Relaxed surfaces of NaAl5BeLi4Mg4Zn5Te20 (P1)

Miller indices refer to the conventional cell with roughly a = 14.1 Å, b = 14.1 Å, c = 11.7 Å, alpha = 52.9°, beta = 52.9°, gamma = 90.0°. A slab's termination, or an adsorbate's site, needn't be the most stable one. Unless it was free, the lattice is the bulk crystal's, which may come from another functional.

A (010) slab (10 Al, 2 Be, 8 Li, 8 Mg, 2 Na, 40 Te and 10 Zn atoms), relaxed in r2SCAN with the first 43 atoms held:
80
Lattice="11.6857 0 0 -3.1715 11.2625 0 0 0 33.0723" pbc="T T F"
Li 5.871 4.476 11.632
Te 3.306 5.434 11.829
Al 8.276 0.834 12.1
Te 5.847 1.818 12.306
Zn 7.518 8.441 12.415
Te 5.137 9.552 12.766
Mg 10.075 4.856 13.015
Te 7.524 5.927 13.278
Zn 0.76 1.282 13.467
Te 9.896 2.116 13.848
Al 0.033 8.92 13.912
Te -2.462 9.893 13.984
Zn 2.469 5.31 14.325
Te 0.056 6.39 14.656
Mg 4.915 1.618 14.916
Te 2.289 2.711 15.124
Li 4.163 9.239 15.31
Te 1.584 10.181 15.608
Al 6.632 5.62 15.725
Te 4.229 6.558 15.779
Be 9.05 2.023 16.252
Te 6.8 3.064 16.433
Mg 8.199 9.703 16.639
Te 5.676 10.906 16.934
Li -1.014 6.1 17.19
Te 8.099 7.023 17.424
Al 1.366 2.392 17.622
Te 10.595 3.36 17.631
Zn 0.676 10.091 18.119
Te -1.757 11.13 18.276
Na 3.168 6.483 18.519
Li 5.616 2.875 18.937
Te 0.48 7.61 18.879
Te 3.012 3.622 19.179
Al 4.891 10.621 19.46
Te 5.589 0.22 19.593
Zn 7.339 6.987 19.989
Mg 9.731 3.371 20.323
Te 4.945 8.112 20.26
Te 7.148 4.426 20.647
Li -2.64 10.98 20.861
Te 9.652 0.676 21.058
Al -0.235 7.338 21.329
Te 2.169 4.172 7.706
Na 1.593 1.09 7.993
Te 4.683 0.442 8.129
Mg 4.595 3.132 8.235
Te 4.141 8.122 8.381
Li 4.057 10.885 8.541
Te 6.8 4.755 8.851
Al 6.416 7.326 9.069
Zn 9.008 3.578 9.604
Te 9.247 1.07 9.682
Te 8.281 8.811 9.878
Li -0.956 7.74 10.005
Al 1.702 4.048 10.237
Te -0.759 5.096 10.392
Zn 4.143 0.535 10.705
Te 1.661 1.535 11.027
Mg 3.371 8.138 11.081
Te 0.811 9.224 11.418
Zn 2.26 3.899 21.685
Te 9.022 8.352 21.725
Te -0.219 4.806 21.996
Mg 4.707 0.113 22.287
Te 2.102 1.276 22.518
Zn 4.416 7.625 22.81
Te 1.221 8.629 23.086
Al 6.343 4.167 23.204
Te 3.867 5.135 23.364
Be -1.047 9.001 23.549
Zn 8.639 0.476 23.571
Te 6.286 1.637 23.946
Li 10.106 4.301 24.333
Mg 7.632 8.033 24.369
Al 0.597 0.581 24.482
Te 5.2 9.29 24.557
Te 7.741 5.388 25.005
Te 10.262 1.772 25.304
Te -1.98 9.595 25.605

A (100) slab (10 Al, 2 Be, 8 Li, 8 Mg, 2 Na, 40 Te and 10 Zn atoms), relaxed in r2SCAN with the first 42 atoms held:
80
Lattice="11.6759 0 0 3.1395 11.2714 0 0 0 33.1678" pbc="T T F"
Al 13.03 8.168 11.736
Te 7.372 4.658 12.108
Li 8.998 6.854 12.334
Te 3.081 3.263 12.489
Mg 4.801 5.437 12.819
Te 10.618 2.158 12.915
Zn 12.32 4.107 13.187
Te 6.695 0.629 13.531
Al 8.245 2.748 13.69
Te 5.818 10.282 13.87
Li 4.111 1.309 14.146
Te 13.053 8.928 14.2
Na 3.136 11.253 14.582
Te 9.045 7.826 14.902
Zn 10.748 9.865 14.964
Te 5.053 6.281 15.498
Al 6.577 8.458 15.528
Te 12.519 4.953 15.714
Li 2.456 7.149 15.952
Te 8.126 3.607 16.254
Mg 9.982 5.777 16.528
Te 4.2 2.525 16.639
Be 5.801 4.399 16.939
Te 11.773 1.082 17.342
Al 1.727 3.15 17.4
Te 10.88 10.8 17.531
Zn 9.254 1.742 17.865
Te 6.477 9.475 17.97
Mg 5.096 0.363 18.196
Te 2.436 8.272 18.484
Zn 4.087 10.318 18.828
Te 10.073 6.816 19.124
Te 5.962 5.255 19.245
Al 11.681 8.902 19.243
Li 7.462 7.554 19.663
Te 1.728 4.018 19.862
Mg 3.444 6.211 20.104
Te 9.225 2.747 20.337
Zn 10.998 4.8 20.6
Te 5.175 1.28 20.816
Al 6.698 3.392 20.965
Te 4.179 11.153 21.338
Te 10.418 7.233 7.451
Te 6.275 5.609 7.839
Te 2.353 4.238 8.247
Te 9.597 2.938 8.463
Al 8.134 7.144 8.539
Mg 11.379 4.897 9.002
Te 5.582 1.753 9.129
Zn 4.041 5.961 9.094
Be 10.429 8.597 9.373
Te 1.606 0.316 9.577
Zn 7.395 3.637 9.567
Al 3.165 2.378 9.981
Te 12.279 9.968 9.951
Li 10.757 1.327 10.262
Te 8.207 8.819 10.489
Mg 6.8 0.008 10.832
Te 3.915 7.573 11.138
Zn 5.323 9.901 11.371
Te 11.509 6.063 11.577
Li 2.668 2.074 21.556
Te 11.521 9.776 21.716
Mg 10.133 0.642 22.061
Te 7.478 8.493 22.168
Zn 9.053 10.584 22.494
Te 3.412 7.147 22.724
Al 5.113 9.229 22.944
Te 10.79 5.559 23.148
Li 12.479 7.643 23.093
Te 6.828 4.408 23.363
Zn 4.353 4.886 23.492
Al 11.736 3.397 24.02
Te 2.633 3.085 24.295
Li 7.654 2.125 24.586
Te 10.327 1.447 24.729
Mg 3.566 0.515 24.937
Te 9.331 11.19 25.047
Na 7.818 8.437 25.186
Te 4.991 9.777 25.465

A (-131) slab (15 Al, 3 Be, 12 Li, 12 Mg, 3 Na, 60 Te and 15 Zn atoms), relaxed in r2SCAN with the first 40 atoms held:
120
Lattice="12.1692 0 0 -6.0213 22.3532 0 0 0 26.4533" pbc="T T F"
Te 1.699 15.762 11.875
Mg 0.078 4.529 12.047
Al 0.075 17.86 12.029
Al 0.018 0.031 12.125
Te 7.596 2.251 12.086
Te 7.646 6.429 12.105
Te 1.591 6.881 12.067
Na 6.108 8.935 12.096
Al 0.026 9.003 12.083
Te 7.718 11.435 12.112
Mg 0.131 13.431 12.115
Al 6.102 13.515 12.113
Te 7.628 15.634 12.125
Mg 6.058 17.945 12.098
Te -4.486 20.236 12.053
Mg -0.011 22.325 12.137
Te 1.687 2.159 12.202
Al 6.088 4.376 12.176
Te 1.628 11.076 12.175
Te 1.58 20.029 12.213
Te -1.504 17.805 14.068
Te 4.435 4.319 14.235
Te -1.6 8.95 14.21
Te 4.576 13.381 14.241
Te 10.692 0.039 14.288
Be 3.106 2.245 14.32
Li 9.155 2.308 14.334
Zn 9.057 6.671 14.279
Zn -3.003 11.256 14.332
Zn -3.036 15.714 14.287
Li 3.055 15.654 14.295
Li -2.942 20.103 14.315
Te 10.697 4.581 14.353
Li 3.069 6.731 14.4
Zn 3.094 11.163 14.407
Te -1.508 13.464 14.448
Zn 3.143 20.232 14.375
Te 4.447 0.16 14.466
Te 4.545 17.983 14.464
Te 4.539 9.006 14.578
Te 1.635 11.372 7.206
Te 7.684 15.56 7.235
Te 7.73 6.779 7.261
Te 1.728 20.324 7.33
Te 1.853 2.476 7.47
Te 1.637 6.67 7.481
Te -4.368 19.728 7.46
Na -5.967 22.327 7.456
Te 7.798 2.139 7.586
Te 7.81 11.013 7.61
Te 1.916 15.55 7.66
Al 6.529 8.825 8.147
Al 6.553 17.628 8.148
Al 0.505 4.477 8.198
Mg 6.535 4.521 8.243
Mg 0.46 9.098 8.191
Al 0.545 13.417 8.197
Mg 6.445 13.356 8.217
Mg 0.607 17.97 8.206
Al 0.509 22.347 8.222
Te 4.43 8.943 9.526
Te 10.627 4.452 9.728
Li -3.1 15.707 9.741
Te 4.491 17.735 9.71
Te -1.59 22.33 9.725
Zn 2.996 6.743 9.832
Li 9.054 6.722 9.787
Li 2.965 11.257 9.751
Te -1.48 13.459 9.751
Zn -3.173 20.036 9.788
Zn 2.938 2.258 9.868
Zn -2.979 11.249 9.945
Be 3.131 15.648 9.87
Te -1.494 17.951 9.886
Li 3.081 20.206 9.9
Te 10.691 0.055 9.995
Zn 9.174 2.149 9.979
Te 4.475 4.486 10.026
Te -1.57 9.007 9.985
Te 4.441 13.543 10.029
Te 1.632 2.365 16.263
Te 7.597 6.786 16.443
Te 1.481 20.254 16.422
Te 7.572 2.224 16.535
Te 1.542 11.259 16.52
Te 1.45 15.556 16.495
Te 7.688 15.817 16.472
Al 0.072 4.504 16.551
Te 1.527 6.698 16.618
Te 7.742 11.128 16.56
Al 6.171 17.972 16.584
Te -4.381 20.028 16.596
Mg 0.13 -0.001 16.658
Al 6.026 0.097 16.672
Mg 5.943 4.514 16.74
Al 6.099 8.966 16.664
Al 0.028 13.39 16.713
Mg 6.111 13.494 16.674
Mg -0.092 8.991 16.766
Na -0.405 17.839 17.142
Zn 9.612 2.116 18.132
Zn 3.476 15.549 18.09
Zn 3.503 20.233 18.055
Be -2.516 11.109 18.151
Zn 3.614 6.733 18.295
Li 3.297 2.341 18.492
Li 9.422 6.719 18.51
Li 3.426 11.331 18.562
Zn -2.534 19.968 18.59
Te 10.857 4.299 18.705
Te -1.575 13.223 18.707
Te 4.599 17.926 18.67
Li -2.922 15.723 18.802
Te -1.385 22.314 18.809
Te 4.822 8.953 18.888
Te 4.714 22.315 18.948
Te -1.631 9.143 18.97
Te 4.8 13.622 19.035
Te 4.637 4.577 19.097
Te -1.805 17.935 19.762

A (312) slab (15 Al, 3 Be, 12 Li, 12 Mg, 3 Na, 60 Te and 15 Zn atoms), relaxed in r2SCAN with the first 40 atoms held:
120
Lattice="12.1692 0 0 6.0766 22.3263 0 0 0 26.4151" pbc="T T F"
Al 6.118 8.968 11.946
Te 7.771 11.027 11.881
Mg 0.101 -0.001 12.012
Te 13.742 6.568 12.001
Al 12.167 13.286 12.018
Te 13.746 15.326 11.955
Na 12.191 17.819 12.034
Te 7.731 19.933 12.04
Te 7.589 2.15 12.07
Mg 6.017 4.442 12.06
Al 12.215 4.44 12.144
Te 7.656 6.775 12.083
Mg 12.128 8.84 12.099
Te 13.678 11.146 12.142
Mg 6.184 13.356 12.103
Te 7.697 15.723 12.132
Al 6.104 17.806 12.103
Te 13.761 20.301 12.095
Al 12.17 22.314 12.071
Te 1.664 2.328 12.191
Te 4.559 8.906 13.999
Te 4.424 0.073 14.199
Zn 3.148 11.08 14.232
Te 10.662 13.48 14.187
Te 16.672 17.907 14.175
Be 3.006 2.191 14.276
Li 9.126 2.206 14.34
Te 10.689 4.461 14.262
Li 3.093 6.631 14.273
Zn 9.184 6.623 14.334
Li 9.136 11.202 14.292
Li 15.184 15.581 14.252
Zn 9.134 20.064 14.346
Zn 15.206 20.139 14.253
Te 16.761 22.284 14.291
Te 4.449 4.212 14.392
Te 4.559 13.32 14.394
Zn 9.099 15.643 14.381
Te 10.614 8.869 14.451
Te 10.582 17.845 14.535
Te 1.716 1.943 7.084
Te 7.702 15.4 7.169
Te 13.858 19.984 7.219
Na 12.159 4.394 7.313
Te 13.702 11.185 7.257
Te 13.826 6.983 7.439
Te 7.826 2.312 7.542
Te 7.943 6.492 7.485
Te 13.909 15.753 7.468
Te 7.732 20.103 7.514
Te 7.976 11.22 7.617
Al 0.489 0.028 8.038
Al 12.611 9.084 8.127
Al 12.643 17.933 8.074
Al 6.576 4.441 8.23
Mg 6.655 8.849 8.185
Al 6.606 13.368 8.166
Mg 12.533 13.457 8.212
Mg 6.548 17.688 8.171
Mg 12.622 22.222 8.197
Te 10.543 17.786 9.451
Li 2.82 2.201 9.638
Te 4.472 4.478 9.647
Te 10.663 0.041 9.683
Zn 2.934 6.722 9.746
Te 10.531 8.977 9.725
Te 4.589 13.336 9.719
Li 9.05 15.496 9.705
Te 4.537 8.876 9.822
Be 9.136 11.098 9.839
Li 15.093 11.113 9.754
Zn 15.235 15.557 9.841
Zn 9.197 20.037 9.782
Li 15.169 20.079 9.758
Zn 9.163 6.562 9.937
Zn 9.149 2.276 9.951
Te 10.695 4.423 9.959
Te 10.48 13.165 9.965
Te 16.698 17.783 9.973
Te 10.566 22.299 9.952
Te 1.642 2.12 16.281
Te 7.54 6.516 16.319
Te 13.695 11.062 16.343
Te 13.681 20.044 16.415
Al 0.042 0.021 16.472
Te 13.762 6.812 16.506
Te 7.585 15.538 16.503
Te 13.711 15.743 16.533
Te 7.623 20.135 16.502
Te 7.59 2.249 16.575
Al 6.056 4.402 16.58
Al 12.155 8.876 16.638
Te 7.632 11.278 16.553
Al 6.109 13.36 16.581
Mg 5.945 17.798 16.643
Mg 12.231 4.454 16.708
Mg 12.111 13.444 16.688
Al 12.159 17.905 16.698
Mg 12.047 22.319 16.757
Na 5.853 8.922 16.933
Be 15.579 15.663 18.044
Zn 9.702 2.295 18.175
Zn 9.666 11.318 18.192
Li 9.409 6.567 18.342
Zn 3.322 11.123 18.267
Zn 9.68 20.19 18.277
Zn 3.447 6.954 18.357
Li 3.257 2.295 18.528
Li 15.505 19.941 18.469
Te 10.852 0.008 18.634
Te 4.443 13.506 18.617
Li 9.455 15.563 18.551
Te 4.669 4.685 18.744
Te 10.731 8.996 18.741
Te 16.664 17.523 18.91
Te 10.808 17.956 18.877
Te 10.837 4.375 19.014
Te 4.592 0.017 19.082
Te 10.872 13.348 19.074
Te 4.206 9.1 19.486
